Relaxed surfaces of BaLa3Au4Cu20 (Pm)

Miller indices refer to the conventional cell with roughly a = 8.2 Å, b = 5.1 Å, c = 10.3 Å, beta = 90.0°. A slab's termination, or an adsorbate's site, needn't be the most stable one. Unless it was free, the lattice is the bulk crystal's, which may come from another functional.

A (010) slab with Au6Ba2Cu10La4 beyond the crystal's formula (14 Au, 4 Ba, 50 Cu and 10 La atoms), relaxed in PBEsol:
78
Lattice="8.2641 0 0 0.0112 10.3434 0 0 0 30.8825" pbc="T T F"
Ba 6.094 4.392 7.715
La 1.88 0.778 8.179
Au 7.15 1.385 8.296
Au 2.923 3.626 8.255
Cu 4.664 1.79 9.209
Cu 0.53 3.301 9.264
La 2.111 5.886 10.311
La 6.273 9.589 10.321
Cu 4.532 4.007 10.371
Cu 7.485 5.068 10.386
Cu 3.411 0.097 10.472
Cu 6.686 2.697 10.487
Cu 0.361 1.145 10.588
Cu 2.562 2.456 10.563
Au 5.299 6.511 10.581
Au 1.215 9.012 10.571
Cu 7.79 7.147 11.599
Cu 3.64 8.366 11.626
Cu 4.678 1.899 11.692
Cu 0.529 3.304 11.714
Au 7.108 1.408 12.906
Au 2.941 3.73 12.912
Cu 0.833 5.4 12.905
Cu 3.586 6.294 12.859
Cu 1.549 7.754 12.933
Cu 5.692 7.811 12.912
Cu 7.785 9.233 12.853
Cu 4.918 10.15 12.892
La 2.006 0.636 12.981
Ba 6.112 4.549 12.954
Cu 4.697 1.9 14.19
Cu 0.58 3.254 14.195
Cu 7.767 7.164 14.182
Cu 3.633 8.39 14.173
Cu 3.471 0.124 15.441
Cu 0.473 1.141 15.441
Cu 2.631 2.52 15.441
Cu 6.772 2.609 15.441
Cu 4.554 4.021 15.441
Cu 7.652 5.064 15.441
La 2.211 5.855 15.441
Au 5.354 6.639 15.441
Au 1.228 8.942 15.441
La 6.342 9.704 15.441
Cu 4.697 1.9 16.693
Cu 0.58 3.254 16.688
Cu 7.767 7.164 16.7
Cu 3.633 8.39 16.71
La 2.006 0.636 17.901
Ba 6.112 4.549 17.929
Cu 1.549 7.754 17.949
Au 7.108 1.408 17.976
Au 2.941 3.73 17.97
Cu 0.833 5.4 17.977
Cu 3.586 6.294 18.024
Cu 5.692 7.811 17.97
Cu 7.785 9.233 18.029
Cu 4.918 10.15 17.991
Cu 4.678 1.899 19.19
Cu 0.529 3.304 19.169
Cu 7.79 7.147 19.284
Cu 3.64 8.366 19.256
Cu 0.361 1.145 20.295
Cu 2.562 2.456 20.32
Au 5.299 6.511 20.302
Au 1.215 9.012 20.311
Cu 3.411 0.097 20.41
Cu 6.686 2.697 20.396
Cu 4.532 4.007 20.512
Cu 7.485 5.068 20.496
La 2.111 5.886 20.571
La 6.273 9.589 20.561
Cu 0.53 3.301 21.619
Cu 4.664 1.79 21.673
Au 7.15 1.385 22.586
Au 2.923 3.626 22.628
La 1.88 0.778 22.704
Ba 6.094 4.392 23.167

A (010) slab with Au6BaCu10La5 beyond the crystal's formula (14 Au, 3 Ba, 50 Cu and 11 La atoms), relaxed in PBEsol:
78
Lattice="8.2641 0 0 0.0112 10.3434 0 0 0 30.8825" pbc="T T F"
La 2.257 6.069 8.198
Au 5.269 6.759 8.25
La 6.415 9.509 8.166
Au 1.166 8.895 8.32
Cu 7.755 7.029 9.245
Cu 3.613 8.524 9.285
Ba 6.157 4.105 9.713
La 2.034 0.742 10.312
Cu 0.686 5.277 10.501
Cu 4.887 10.247 10.461
Au 7.132 1.226 10.628
Au 2.878 3.864 10.566
Cu 3.865 6.296 10.616
Cu 1.627 7.599 10.588
Cu 5.748 7.909 10.56
Cu 7.966 9.156 10.578
Cu 4.619 1.943 11.643
Cu 0.497 3.17 11.633
Cu 7.747 7.071 11.737
Cu 3.617 8.473 11.743
Cu 4.737 4.137 12.575
Cu 7.372 4.931 12.721
Cu 3.323 0.234 12.916
Cu 0.525 1.099 12.876
Cu 2.599 2.61 12.92
Cu 6.715 2.569 12.894
Au 5.311 6.668 12.93
Au 1.177 8.911 12.945
La 2.132 5.804 12.985
La 6.274 9.72 13.005
Cu 4.628 2.026 14.157
Cu 0.484 3.224 14.155
Cu 7.714 7.069 14.183
Cu 3.574 8.467 14.197
La 1.926 0.667 15.441
Au 7.059 1.409 15.441
Au 2.843 3.736 15.441
Ba 6.019 4.542 15.441
Cu 0.704 5.311 15.441
Cu 3.628 6.359 15.441
Cu 1.511 7.704 15.441
Cu 5.647 7.863 15.441
Cu 7.83 9.189 15.441
Cu 4.781 10.283 15.441
Cu 4.628 2.026 16.725
Cu 0.484 3.224 16.727
Cu 7.714 7.069 16.699
Cu 3.574 8.467 16.685
La 2.132 5.804 17.898
Au 1.177 8.911 17.938
La 6.274 9.72 17.877
Cu 3.323 0.234 17.967
Cu 0.525 1.099 18.007
Cu 2.599 2.61 17.962
Cu 6.715 2.569 17.988
Au 5.311 6.668 17.952
Cu 7.372 4.931 18.161
Cu 4.737 4.137 18.308
Cu 7.747 7.071 19.145
Cu 3.617 8.473 19.14
Cu 4.619 1.943 19.24
Cu 0.497 3.17 19.25
Au 7.132 1.226 20.255
Au 2.878 3.864 20.316
Cu 3.865 6.296 20.267
Cu 1.627 7.599 20.295
Cu 5.748 7.909 20.323
Cu 7.966 9.156 20.305
Cu 0.686 5.277 20.382
Cu 4.887 10.247 20.422
La 2.034 0.742 20.571
Ba 6.157 4.105 21.17
Cu 7.755 7.029 21.638
Cu 3.613 8.524 21.598
Au 5.269 6.759 22.633
Au 1.166 8.895 22.562
La 2.257 6.069 22.685
La 6.415 9.509 22.717

A (010) slab with Au6Ba2Cu12La4 beyond the crystal's formula (14 Au, 4 Ba, 52 Cu and 10 La atoms), relaxed in PBEsol:
80
Lattice="8.2641 0 0 0.0112 10.3434 0 0 0 30.8825" pbc="T T F"
Ba 6.039 4.514 7.718
La 1.935 0.665 8.166
Au 2.926 3.553 8.242
Au 7.185 1.428 8.277
Cu 4.699 1.807 9.206
Cu 0.532 3.296 9.257
Cu 3.539 8.364 9.299
La 2.09 5.858 10.27
La 6.301 9.574 10.259
Cu 4.537 4.015 10.377
Cu 7.439 5.064 10.371
Au 5.247 6.579 10.434
Cu 3.458 0.133 10.497
Cu 6.695 2.691 10.479
Au 1.211 8.984 10.531
Cu 0.388 1.135 10.582
Cu 2.566 2.449 10.562
Cu 7.772 7.129 11.593
Cu 4.69 1.917 11.702
Cu 0.523 3.301 11.707
Cu 3.639 8.397 11.713
Cu 3.572 6.285 12.848
Cu 7.787 9.231 12.818
Au 7.107 1.409 12.899
Au 2.934 3.727 12.907
Ba 6.104 4.572 12.938
Cu 0.834 5.398 12.903
Cu 1.543 7.755 12.925
Cu 5.698 7.797 12.899
Cu 4.939 10.153 12.883
La 1.998 0.64 12.999
Cu 4.698 1.902 14.191
Cu 0.574 3.261 14.194
Cu 7.769 7.169 14.178
Cu 3.639 8.377 14.187
Cu 3.482 0.122 15.441
Cu 0.461 1.148 15.441
Cu 2.629 2.525 15.441
Cu 6.768 2.619 15.441
Cu 4.561 4.025 15.441
Cu 7.638 5.067 15.441
La 2.208 5.841 15.441
Au 5.362 6.641 15.441
Au 1.233 8.938 15.441
La 6.353 9.704 15.441
Cu 4.698 1.902 16.691
Cu 0.574 3.261 16.689
Cu 7.769 7.169 16.704
Cu 3.639 8.377 16.695
La 1.998 0.64 17.884
Ba 6.104 4.572 17.944
Au 7.107 1.409 17.983
Au 2.934 3.727 17.975
Cu 0.834 5.398 17.98
Cu 3.572 6.285 18.035
Cu 1.543 7.755 17.957
Cu 5.698 7.797 17.983
Cu 4.939 10.153 17.999
Cu 7.787 9.231 18.065
Cu 4.69 1.917 19.18
Cu 0.523 3.301 19.175
Cu 3.639 8.397 19.17
Cu 7.772 7.129 19.29
Cu 0.388 1.135 20.301
Cu 2.566 2.449 20.32
Cu 3.458 0.133 20.386
Cu 6.695 2.691 20.404
Au 5.247 6.579 20.448
Au 1.211 8.984 20.352
Cu 4.537 4.015 20.506
Cu 7.439 5.064 20.511
La 2.09 5.858 20.613
La 6.301 9.574 20.623
Cu 0.532 3.296 21.626
Cu 3.539 8.364 21.584
Cu 4.699 1.807 21.676
Au 7.185 1.428 22.605
Au 2.926 3.553 22.641
La 1.935 0.665 22.717
Ba 6.039 4.514 23.165

A (010) slab with Au4Ba2Cu10La4 beyond the crystal's formula (12 Au, 4 Ba, 50 Cu and 10 La atoms), relaxed in PBEsol:
76
Lattice="8.2641 0 0 0.0112 10.3434 0 0 0 30.8825" pbc="T T F"
Ba 6.138 4.307 7.738
La 1.915 0.817 8.256
Au 2.923 3.645 8.252
Cu 4.611 1.814 9.249
Cu 0.548 3.283 9.278
Cu 6.71 2.594 10.33
La 2.119 5.904 10.3
Cu 4.576 4.025 10.353
Cu 7.474 5.044 10.387
La 6.285 9.67 10.352
Cu 3.426 0.099 10.498
Cu 0.369 1.155 10.564
Cu 2.576 2.492 10.602
Au 5.31 6.528 10.571
Au 1.207 9.025 10.556
Cu 7.786 7.152 11.584
Cu 3.639 8.364 11.629
Cu 4.709 1.92 11.699
Cu 0.504 3.289 11.72
Au 7.107 1.403 12.914
Au 2.937 3.737 12.936
Ba 6.11 4.539 12.935
Cu 0.822 5.396 12.886
Cu 3.591 6.293 12.862
Cu 1.546 7.749 12.922
Cu 5.693 7.817 12.903
Cu 7.791 9.23 12.864
Cu 4.906 10.157 12.896
La 2.003 0.636 12.996
Cu 4.688 1.902 14.192
Cu 0.567 3.255 14.196
Cu 7.762 7.156 14.177
Cu 3.629 8.386 14.174
Cu 3.475 0.119 15.441
Cu 0.454 1.139 15.441
Cu 2.621 2.518 15.441
Cu 6.759 2.612 15.441
Cu 4.547 4.027 15.441
Cu 7.627 5.057 15.441
La 2.19 5.863 15.441
Au 5.348 6.634 15.441
Au 1.218 8.938 15.441
La 6.335 9.696 15.441
Cu 4.688 1.902 16.69
Cu 0.567 3.255 16.687
Cu 7.762 7.156 16.706
Cu 3.629 8.386 16.709
La 2.003 0.636 17.887
Au 2.937 3.737 17.946
Ba 6.11 4.539 17.947
Au 7.107 1.403 17.968
Cu 0.822 5.396 17.996
Cu 3.591 6.293 18.02
Cu 1.546 7.749 17.96
Cu 5.693 7.817 17.979
Cu 7.791 9.23 18.019
Cu 4.906 10.157 17.986
Cu 4.709 1.92 19.183
Cu 0.504 3.289 19.163
Cu 7.786 7.152 19.299
Cu 3.639 8.364 19.254
Cu 0.369 1.155 20.319
Cu 2.576 2.492 20.28
Au 5.31 6.528 20.312
Au 1.207 9.025 20.327
Cu 3.426 0.099 20.384
Cu 4.576 4.025 20.53
Cu 7.474 5.044 20.496
La 6.285 9.67 20.531
Cu 6.71 2.594 20.553
La 2.119 5.904 20.582
Cu 4.611 1.814 21.634
Cu 0.548 3.283 21.604
La 1.915 0.817 22.627
Au 2.923 3.645 22.631
Ba 6.138 4.307 23.145

A (010) slab with Au4BaCu10La5 beyond the crystal's formula (12 Au, 3 Ba, 50 Cu and 11 La atoms), relaxed in PBEsol:
76
Lattice="8.2641 0 0 0.0112 10.3434 0 0 0 30.8825" pbc="T T F"
La 6.43 9.448 8.218
La 2.205 6.063 8.292
Au 1.222 8.891 8.32
Cu 7.826 7.078 9.302
Cu 3.668 8.423 9.281
Ba 6.139 4.29 9.742
La 2.03 0.755 10.295
Cu 5.737 7.809 10.437
Cu 0.679 5.284 10.548
Cu 4.89 10.217 10.46
Au 7.099 1.262 10.592
Au 2.873 3.864 10.554
Cu 1.633 7.626 10.639
Cu 7.971 9.194 10.604
Cu 3.837 6.298 10.653
Cu 4.62 1.949 11.613
Cu 0.485 3.166 11.63
Cu 3.641 8.477 11.749
Cu 7.722 7.094 11.755
Cu 4.716 4.139 12.574
Cu 7.379 4.939 12.742
Cu 3.326 0.242 12.899
Cu 0.512 1.095 12.86
Cu 2.593 2.607 12.912
Cu 6.703 2.577 12.883
Au 5.309 6.67 12.946
La 2.122 5.81 13.018
Au 1.174 8.923 12.969
La 6.268 9.715 12.984
Cu 4.622 2.03 14.147
Cu 0.476 3.211 14.153
Cu 7.709 7.076 14.191
Cu 3.575 8.48 14.2
La 1.928 0.676 15.441
Au 7.046 1.412 15.441
Au 2.835 3.737 15.441
Ba 6.006 4.54 15.441
Cu 0.669 5.297 15.441
Cu 3.645 6.372 15.441
Cu 1.509 7.705 15.441
Cu 5.648 7.877 15.441
Cu 7.825 9.202 15.441
Cu 4.793 10.29 15.441
Cu 4.622 2.03 16.735
Cu 0.476 3.211 16.729
Cu 7.709 7.076 16.692
Cu 3.575 8.48 16.683
La 2.122 5.81 17.865
Au 5.309 6.67 17.936
Au 1.174 8.923 17.914
La 6.268 9.715 17.898
Cu 3.326 0.242 17.983
Cu 0.512 1.095 18.023
Cu 2.593 2.607 17.971
Cu 6.703 2.577 18
Cu 7.379 4.939 18.141
Cu 4.716 4.139 18.308
Cu 7.722 7.094 19.128
Cu 3.641 8.477 19.133
Cu 4.62 1.949 19.269
Cu 0.485 3.166 19.253
Cu 3.837 6.298 20.23
Cu 1.633 7.626 20.244
Au 7.099 1.262 20.29
Au 2.873 3.864 20.328
Cu 0.679 5.284 20.335
Cu 7.971 9.194 20.279
Cu 5.737 7.809 20.446
Cu 4.89 10.217 20.423
La 2.03 0.755 20.588
Ba 6.139 4.29 21.14
Cu 7.826 7.078 21.58
Cu 3.668 8.423 21.601
La 2.205 6.063 22.59
Au 1.222 8.891 22.563
La 6.43 9.448 22.664

A (010) slab with Au4Ba2Cu12La4 beyond the crystal's formula (12 Au, 4 Ba, 52 Cu and 10 La atoms), relaxed in PBEsol:
78
Lattice="8.2641 0 0 0.0112 10.3434 0 0 0 30.8825" pbc="T T F"
Ba 6.139 4.474 7.735
Au 2.92 3.59 8.241
La 1.85 0.736 8.257
Cu 4.595 1.821 9.247
Cu 0.549 3.247 9.265
Cu 7.738 7.249 9.327
La 2.144 5.919 10.248
Cu 6.704 2.608 10.313
La 6.265 9.693 10.31
Cu 4.57 4.027 10.368
Cu 7.525 5.037 10.354
Au 1.172 8.971 10.447
Cu 3.388 0.101 10.491
Au 5.338 6.56 10.482
Cu 0.366 1.146 10.594
Cu 2.567 2.482 10.594
Cu 3.632 8.371 11.618
Cu 4.705 1.916 11.696
Cu 0.503 3.295 11.715
Cu 7.779 7.109 11.709
Cu 3.596 6.286 12.817
Au 7.102 1.406 12.912
Au 2.937 3.724 12.927
Ba 6.11 4.537 12.934
Cu 0.856 5.391 12.891
Cu 1.559 7.762 12.915
Cu 5.685 7.809 12.899
Cu 7.788 9.238 12.856
Cu 4.91 10.151 12.89
La 2.004 0.616 12.991
Cu 4.689 1.892 14.193
Cu 0.571 3.247 14.194
Cu 7.775 7.162 14.193
Cu 3.637 8.372 14.17
Cu 3.472 0.109 15.441
Cu 0.457 1.132 15.441
Cu 2.624 2.513 15.441
Cu 6.761 2.608 15.441
Cu 4.559 4.013 15.441
Cu 7.645 5.054 15.441
La 2.213 5.852 15.441
Au 5.357 6.633 15.441
Au 1.229 8.929 15.441
La 6.341 9.696 15.441
Cu 4.689 1.892 16.69
Cu 0.571 3.247 16.689
Cu 7.775 7.162 16.689
Cu 3.637 8.372 16.713
La 2.004 0.616 17.892
Ba 6.11 4.537 17.948
Au 7.102 1.406 17.97
Au 2.937 3.724 17.955
Cu 0.856 5.391 17.992
Cu 1.559 7.762 17.968
Cu 5.685 7.809 17.984
Cu 7.788 9.238 18.027
Cu 4.91 10.151 17.993
Cu 3.596 6.286 18.065
Cu 4.705 1.916 19.187
Cu 0.503 3.295 19.167
Cu 7.779 7.109 19.174
Cu 3.632 8.371 19.265
Cu 0.366 1.146 20.289
Cu 2.567 2.482 20.289
Cu 3.388 0.101 20.392
Au 5.338 6.56 20.4
Au 1.172 8.971 20.436
Cu 4.57 4.027 20.515
Cu 7.525 5.037 20.528
Cu 6.704 2.608 20.57
La 2.144 5.919 20.634
La 6.265 9.693 20.572
Cu 4.595 1.821 21.636
Cu 0.549 3.247 21.617
Cu 7.738 7.249 21.555
La 1.85 0.736 22.626
Au 2.92 3.59 22.641
Ba 6.139 4.474 23.147

A (010) slab with Au6Ba4Cu26La2 beyond the crystal's formula (10 Au, 5 Ba, 46 Cu and 5 La atoms), relaxed in PBEsol:
66
Lattice="8.2641 0 0 0.0112 10.3434 0 0 0 25.855" pbc="T T F"
Ba 2.005 0.677 7.502
Ba 6.139 4.468 7.47
Cu 3.308 6.434 7.778
Cu 7.445 9.077 7.78
Cu 0.94 5.442 7.964
Cu 5.088 10.07 7.975
Cu 5.467 7.666 8.078
Cu 1.34 7.851 8.112
Au 7.158 1.289 8.207
Au 3.009 3.872 8.2
Cu 4.684 1.892 9.112
Cu 0.553 3.263 9.112
Cu 7.616 7.054 9.105
Cu 3.496 8.465 9.115
Cu 3.368 0.198 10.323
Cu 4.726 4.02 10.277
Cu 7.505 4.975 10.273
Cu 0.586 1.156 10.355
Cu 2.653 2.563 10.434
Cu 6.784 2.6 10.425
La 2.197 5.862 10.435
La 6.339 9.659 10.45
Au 5.326 6.588 10.484
Au 1.216 8.959 10.522
Cu 7.784 7.078 11.642
Cu 4.698 1.921 11.651
Cu 0.577 3.253 11.652
Cu 3.651 8.452 11.655
La 2.021 0.648 12.928
Au 7.139 1.395 12.928
Au 2.943 3.728 12.928
Ba 6.126 4.535 12.928
Cu 0.83 5.346 12.928
Cu 3.684 6.347 12.928
Cu 1.579 7.714 12.928
Cu 5.711 7.829 12.928
Cu 7.868 9.178 12.928
Cu 4.921 10.2 12.928
Cu 4.698 1.921 14.204
Cu 0.577 3.253 14.203
Cu 7.784 7.078 14.213
Cu 3.651 8.452 14.2
Au 1.216 8.959 15.333
Cu 2.653 2.563 15.421
Cu 6.784 2.6 15.43
La 2.197 5.862 15.42
Au 5.326 6.588 15.371
La 6.339 9.659 15.405
Cu 3.368 0.198 15.532
Cu 0.586 1.156 15.5
Cu 4.726 4.02 15.578
Cu 7.505 4.975 15.582
Cu 4.684 1.892 16.743
Cu 0.553 3.263 16.743
Cu 3.496 8.465 16.74
Cu 7.616 7.054 16.75
Au 7.158 1.289 17.648
Au 3.009 3.872 17.655
Cu 1.34 7.851 17.743
Cu 5.467 7.666 17.777
Cu 0.94 5.442 17.891
Cu 5.088 10.07 17.88
Cu 3.308 6.434 18.077
Cu 7.445 9.077 18.075
Ba 2.005 0.677 18.353
Ba 6.139 4.468 18.385

A (010) slab with Au2Ba2Cu10La4 beyond the crystal's formula (10 Au, 4 Ba, 50 Cu and 10 La atoms), relaxed in PBEsol:
74
Lattice="8.2641 0 0 0.0112 10.3434 0 0 0 30.8825" pbc="T T F"
Ba 6.122 4.24 7.814
La 1.929 0.854 8.294
Cu 4.615 1.818 9.288
Cu 0.551 3.258 9.312
La 6.282 9.658 10.348
Cu 6.707 2.578 10.36
Cu 4.574 4.014 10.375
Cu 7.502 5.049 10.378
La 2.131 5.845 10.352
Cu 3.42 0.102 10.506
Cu 2.6 2.579 10.466
Cu 0.371 1.138 10.573
Au 5.309 6.509 10.554
Au 1.208 9.016 10.554
Cu 7.789 7.151 11.585
Cu 3.638 8.354 11.623
Cu 4.672 1.929 11.725
Cu 0.525 3.274 11.734
Au 7.107 1.402 12.92
Au 2.931 3.736 12.936
Ba 6.112 4.541 12.936
Cu 0.814 5.393 12.898
Cu 3.6 6.295 12.882
Cu 1.548 7.747 12.924
Cu 5.691 7.816 12.896
Cu 7.792 9.231 12.857
Cu 4.904 10.155 12.888
La 2.003 0.643 12.979
Cu 4.687 1.903 14.196
Cu 0.565 3.258 14.201
Cu 7.759 7.162 14.177
Cu 3.629 8.394 14.174
Cu 3.453 0.131 15.441
Cu 0.465 1.138 15.441
Cu 2.622 2.524 15.441
Cu 6.762 2.613 15.441
Cu 4.551 4.032 15.441
Cu 7.622 5.064 15.441
La 2.187 5.859 15.441
Au 5.34 6.642 15.441
Au 1.218 8.938 15.441
La 6.33 9.698 15.441
Cu 4.687 1.903 16.686
Cu 0.565 3.258 16.682
Cu 7.759 7.162 16.705
Cu 3.629 8.394 16.709
La 2.003 0.643 17.904
Au 2.931 3.736 17.946
Ba 6.112 4.541 17.947
Au 7.107 1.402 17.962
Cu 0.814 5.393 17.984
Cu 3.6 6.295 18.001
Cu 1.548 7.747 17.959
Cu 5.691 7.816 17.986
Cu 7.792 9.231 18.025
Cu 4.904 10.155 17.995
Cu 0.525 3.274 19.148
Cu 4.672 1.929 19.158
Cu 7.789 7.151 19.298
Cu 3.638 8.354 19.259
Cu 0.371 1.138 20.31
Au 5.309 6.509 20.328
Au 1.208 9.016 20.329
Cu 3.42 0.102 20.376
Cu 2.6 2.579 20.417
Cu 6.707 2.578 20.522
Cu 4.574 4.014 20.508
Cu 7.502 5.049 20.505
La 2.131 5.845 20.531
La 6.282 9.658 20.535
Cu 4.615 1.818 21.594
Cu 0.551 3.258 21.57
La 1.929 0.854 22.588
Ba 6.122 4.24 23.069

A (010) slab with BaCu8La beyond the crystal's formula (8 Au, 3 Ba, 48 Cu and 7 La atoms), relaxed in PBEsol:
66
Lattice="8.2641 0 0 0.0112 10.3434 0 0 0 25.855" pbc="T T F"
Ba 6.158 4.446 7.474
Cu 7.548 9.102 7.768
Cu 5.087 10.112 7.922
La 1.953 0.598 8.018
Cu 1.053 5.384 7.979
Cu 3.434 6.298 7.986
Cu 5.533 7.718 8.05
Cu 1.434 7.812 8.077
Au 7.176 1.3 8.195
Cu 2.946 3.84 8.372
Cu 4.624 1.899 9.079
Cu 0.584 3.239 9.112
Cu 7.677 7.061 9.078
Cu 3.545 8.49 9.11
Cu 4.666 4.041 10.193
Cu 7.495 4.99 10.263
Cu 3.445 0.182 10.435
Cu 2.623 2.548 10.426
Cu 6.737 2.642 10.397
Au 5.318 6.598 10.419
La 6.344 9.655 10.419
Cu 0.482 1.171 10.471
La 2.157 5.852 10.474
Au 1.221 8.976 10.505
Cu 7.751 7.1 11.633
Cu 4.687 1.969 11.652
Cu 0.535 3.283 11.659
Cu 3.643 8.426 11.663
La 2.005 0.653 12.928
Au 7.114 1.421 12.928
Au 2.911 3.73 12.928
Ba 6.08 4.563 12.928
Cu 0.771 5.362 12.928
Cu 3.657 6.346 12.928
Cu 1.545 7.731 12.928
Cu 5.691 7.832 12.928
Cu 7.833 9.198 12.928
Cu 4.905 10.22 12.928
Cu 4.687 1.969 14.203
Cu 0.535 3.283 14.196
Cu 7.751 7.1 14.222
Cu 3.643 8.426 14.192
Cu 3.445 0.182 15.42
Cu 0.482 1.171 15.384
Cu 2.623 2.548 15.429
La 2.157 5.852 15.381
Au 5.318 6.598 15.436
Au 1.221 8.976 15.35
La 6.344 9.655 15.436
Cu 6.737 2.642 15.458
Cu 7.495 4.99 15.592
Cu 4.666 4.041 15.662
Cu 0.584 3.239 16.743
Cu 3.545 8.49 16.745
Cu 4.624 1.899 16.776
Cu 7.677 7.061 16.777
Cu 2.946 3.84 17.483
Au 7.176 1.3 17.66
La 1.953 0.598 17.837
Cu 5.533 7.718 17.805
Cu 1.434 7.812 17.778
Cu 1.053 5.384 17.876
Cu 3.434 6.298 17.869
Cu 5.087 10.112 17.933
Cu 7.548 9.102 18.087
Ba 6.158 4.446 18.381

A (010) slab with Ba2Cu16La2 beyond the crystal's formula (16 Au, 6 Ba, 96 Cu and 14 La atoms), relaxed in PBEsol:
132
Lattice="8.2641 0 0 0.0225 20.6869 0 0 0 25.855" pbc="T T F"
Ba 6.183 4.447 7.472
Ba 6.123 14.786 7.475
Cu 7.484 19.445 7.748
Cu 3.333 16.739 7.832
Cu 7.639 9.208 7.898
Cu 5.224 10.151 7.922
Cu 5.067 20.451 7.936
La 1.933 0.603 8.019
Cu 1.09 5.389 7.967
Cu 3.503 6.296 8.032
Cu 5.605 7.76 8.045
La 2.012 10.975 8.008
Cu 0.941 15.76 7.982
Cu 1.49 7.808 8.067
Cu 5.482 18.042 8.063
Cu 1.364 18.2 8.086
Au 7.16 1.299 8.198
Au 2.97 14.144 8.195
Cu 2.955 3.834 8.372
Cu 7.192 11.605 8.386
Cu 4.618 1.903 9.078
Cu 0.584 3.245 9.111
Cu 7.724 7.069 9.083
Cu 3.594 8.517 9.093
Cu 4.706 12.209 9.11
Cu 0.528 13.542 9.095
Cu 7.629 17.408 9.08
Cu 3.508 18.834 9.103
Cu 4.668 4.044 10.187
Cu 7.491 4.993 10.266
Cu 4.705 14.361 10.263
Cu 7.515 15.325 10.251
Cu 3.448 0.18 10.431
Cu 2.62 2.546 10.427
Cu 6.734 2.646 10.396
Au 5.321 6.599 10.382
Cu 3.44 10.522 10.448
Cu 0.489 11.496 10.419
Cu 6.76 12.954 10.385
La 2.19 16.203 10.436
La 6.352 19.994 10.423
Cu 0.474 1.174 10.472
La 2.152 5.846 10.477
Au 1.222 8.96 10.474
La 6.33 9.662 10.454
Cu 2.634 12.868 10.455
Au 5.331 16.93 10.456
Au 1.228 19.325 10.529
Cu 7.744 7.097 11.633
Cu 7.782 17.432 11.635
Cu 4.685 1.97 11.651
Cu 0.53 3.284 11.66
Cu 3.631 8.413 11.657
Cu 4.706 12.293 11.665
Cu 0.554 13.612 11.653
Cu 3.659 18.765 11.663
La 2.006 0.655 12.928
Au 7.111 1.421 12.928
Au 2.905 3.729 12.928
Ba 6.071 4.567 12.928
Cu 0.763 5.362 12.928
Cu 3.644 6.339 12.928
Cu 1.538 7.733 12.928
Cu 5.678 7.815 12.928
Cu 7.832 9.185 12.928
Cu 4.872 10.204 12.928
La 1.996 10.986 12.928
Au 7.13 11.751 12.928
Au 2.938 14.066 12.928
Ba 6.124 14.898 12.928
Cu 0.829 15.695 12.928
Cu 3.674 16.675 12.928
Cu 1.57 18.06 12.928
Cu 5.712 18.175 12.928
Cu 7.854 19.533 12.928
Cu 4.913 20.564 12.928
Cu 4.685 1.97 14.204
Cu 0.53 3.284 14.195
Cu 7.744 7.097 14.222
Cu 3.631 8.413 14.198
Cu 4.706 12.293 14.19
Cu 0.554 13.612 14.202
Cu 7.782 17.432 14.22
Cu 3.659 18.765 14.192
Au 1.228 19.325 15.326
Cu 3.448 0.18 15.424
Cu 0.474 1.174 15.383
Cu 2.62 2.546 15.428
La 2.152 5.846 15.378
Au 1.222 8.96 15.381
La 6.33 9.662 15.401
Cu 3.44 10.522 15.407
Cu 0.489 11.496 15.436
Cu 2.634 12.868 15.4
La 2.19 16.203 15.419
Au 5.331 16.93 15.399
La 6.352 19.994 15.432
Cu 6.734 2.646 15.459
Au 5.321 6.599 15.473
Cu 6.76 12.954 15.47
Cu 7.491 4.993 15.589
Cu 4.705 14.361 15.592
Cu 7.515 15.325 15.604
Cu 4.668 4.044 15.668
Cu 0.584 3.245 16.744
Cu 4.706 12.209 16.745
Cu 4.618 1.903 16.777
Cu 7.724 7.069 16.772
Cu 3.594 8.517 16.763
Cu 0.528 13.542 16.761
Cu 7.629 17.408 16.775
Cu 3.508 18.834 16.752
Cu 2.955 3.834 17.483
Cu 7.192 11.605 17.469
Au 7.16 1.299 17.657
Au 2.97 14.144 17.66
La 1.933 0.603 17.836
Cu 3.503 6.296 17.823
Cu 1.49 7.808 17.788
Cu 5.605 7.76 17.81
La 2.012 10.975 17.847
Cu 5.482 18.042 17.792
Cu 1.364 18.2 17.769
Cu 1.09 5.389 17.888
Cu 5.224 10.151 17.933
Cu 0.941 15.76 17.873
Cu 5.067 20.451 17.919
Cu 7.639 9.208 17.957
Cu 3.333 16.739 18.023
Cu 7.484 19.445 18.108
Ba 6.183 4.447 18.383
Ba 6.123 14.786 18.38
